Relaxed structures from a DFT study of interstitial W in SiC (P63mc); 4H polytype

They can include metastable forms, forms that only their symmetry keeps from distorting, and reference structures, such as a clean host or a free molecule. Many lattices were held, and may come from another functional. Learned potentials proposed many of the starting structures, and made any amorphous part.

A supercell with the defect (80 C, 80 Si and 1 W atoms, charge +1, net moment 1 μB), relaxed in HSE06:
161
Lattice="-6.1558 10.6622 0 7.6948 -2.6655 -10.0772 -12.3116 -5.3311 0" pbc="T T T"
Si -3.076 -5.33 -10.075
Si -6.152 0.001 -10.075
C -6.161 -5.327 -8.186
C -3.073 -5.324 -8.185
C -7.693 -2.672 -8.186
C -4.618 -2.665 -8.187
C -1.548 -2.668 -8.191
C 1.518 -2.658 -8.197
C 4.502 -2.605 -8.247
C -9.203 -0.017 -8.178
C -6.144 0.003 -8.185
C -3.075 -0.003 -8.189
C -0.011 -0.023 -8.194
C 3.069 -0.005 -8.198
C 1.535 2.535 -8.245
C -10.771 2.698 -8.178
C -7.573 2.737 -8.241
C -4.589 2.673 -8.194
C -1.535 2.658 -8.188
C -3.084 5.335 -8.19
C -0.029 5.314 -8.181
C -6.141 5.352 -8.195
Si -9.021 1.901 -7.654
Si -6.154 -3.552 -7.557
Si -3.081 -3.549 -7.557
Si -0.009 -3.542 -7.559
Si -4.609 -0.892 -7.558
Si -1.546 -0.901 -7.558
Si 1.531 -0.892 -7.557
Si 4.596 -0.854 -7.555
Si -0.028 1.73 -7.555
Si 3.099 1.742 -7.555
Si -6.098 1.777 -7.556
Si -3.068 1.77 -7.559
Si 1.535 4.199 -7.642
Si -4.616 4.447 -7.559
Si -7.669 4.493 -7.556
Si -3.133 7.106 -7.557
Si -0.214 7.226 -7.639
Si -4.616 -6.196 -7.548
Si -7.673 -0.899 -7.549
Si -1.56 4.429 -7.548
W -10.769 0.889 -6.745
C -7.707 -6.213 -5.663
C -9.233 -3.567 -5.664
C -6.156 -3.553 -5.663
C -3.08 -3.55 -5.662
C -7.675 -0.899 -5.665
C -4.613 -0.891 -5.664
C -1.543 -0.894 -5.663
C 1.534 -0.89 -5.662
C -6.136 1.783 -5.667
C -3.073 1.771 -5.665
C -0.004 1.758 -5.662
C -4.619 4.446 -5.665
C -1.562 4.429 -5.66
C -10.773 4.467 -5.662
C -7.682 4.456 -5.664
C -6.162 7.114 -5.663
C -3.098 7.113 -5.663
C -10.781 -0.981 -5.6
C -12.395 1.82 -5.602
C -9.156 1.825 -5.602
Si -6.163 -5.324 -5.04
Si -7.692 -2.674 -5.041
Si -4.617 -2.665 -5.04
Si -1.543 -2.665 -5.039
Si -9.174 -0.034 -4.994
Si -6.142 0.004 -5.043
Si -3.076 -0.003 -5.041
Si -0.006 -0.012 -5.036
Si 3.071 -0.003 -5.034
Si 1.537 2.624 -5.018
Si -10.772 2.737 -4.993
Si -7.656 2.689 -5.024
Si -4.601 2.671 -5.044
Si -1.539 2.651 -5.037
Si -9.224 5.342 -5.038
Si -6.149 5.343 -5.038
Si -3.091 5.337 -5.037
Si -0.063 5.295 -4.989
Si -4.63 8.001 -5.036
Si -1.575 8.015 -5.019
C -7.695 -2.664 -3.155
C -4.618 -2.667 -3.152
C -6.157 0.002 -3.158
C -3.079 -0.001 -3.15
C -4.609 2.669 -3.159
C -12.31 5.33 -3.153
C -9.231 5.33 -3.151
C -9.235 -5.332 -3.143
C -10.774 -2.68 -3.136
C -12.316 -0.003 -3.127
C -9.232 -0.004 -3.131
C -0.002 -0.005 -3.145
C -13.864 2.671 -3.136
C -10.773 2.669 -3.129
C -7.684 2.671 -3.145
C -1.536 2.663 -3.149
C -6.153 5.333 -3.148
C -3.078 5.333 -3.149
C -7.696 7.996 -3.148
C -4.621 7.998 -3.144
Si -10.774 -4.45 -2.513
Si -7.687 -4.438 -2.531
Si -12.31 -1.788 -2.51
Si -9.233 -1.788 -2.513
Si -6.154 -1.775 -2.526
Si -3.079 -1.779 -2.526
Si -13.859 0.895 -2.51
Si -10.773 0.888 -2.515
Si -7.687 0.893 -2.518
Si -4.62 0.893 -2.537
Si -1.538 0.887 -2.523
Si -15.395 3.557 -2.512
Si -12.32 3.559 -2.513
Si -9.223 3.559 -2.515
Si -6.146 3.552 -2.529
Si -3.074 3.555 -2.523
Si -10.77 6.22 -2.524
Si -7.694 6.221 -2.524
Si -4.614 6.222 -2.521
Si -6.159 8.883 -2.517
C -10.768 -4.444 -0.618
C -12.311 -1.78 -0.617
C -9.232 -1.78 -0.621
C -6.152 -1.772 -0.63
C -13.852 0.89 -0.616
C -10.774 0.888 -0.623
C -7.699 0.886 -0.627
C -4.632 0.896 -0.649
C -1.54 0.889 -0.623
C -6.155 3.537 -0.643
C -15.387 3.559 -0.617
C -12.31 3.557 -0.62
C -9.231 3.553 -0.622
C -3.077 3.554 -0.625
C -13.829 6.232 -0.642
C -10.764 6.221 -0.627
C -7.692 6.218 -0.625
C -4.615 6.219 -0.622
C -9.234 8.886 -0.626
C -6.156 8.884 -0.615
Si -3.104 0.012 -0.055
Si -6.156 5.302 -0.053
Si -7.688 -2.658 -0.007
Si -12.313 -0.001 0.001
Si -9.238 -0.002 -0.003
Si -6.163 0.002 -0.01
Si 0 -0.003 -0.005
Si -10.772 2.664 -0.002
Si -7.698 2.657 -0.007
Si -4.618 2.663 -0.013
Si -1.541 2.667 0
Si -15.361 5.348 -0.049
Si -12.3 5.334 -0.007
Si -9.232 5.328 -0.003
Si -3.076 5.328 0
Si -10.775 7.997 -0.006
Si -7.695 7.996 -0.008
Si -4.618 7.997 -0.005
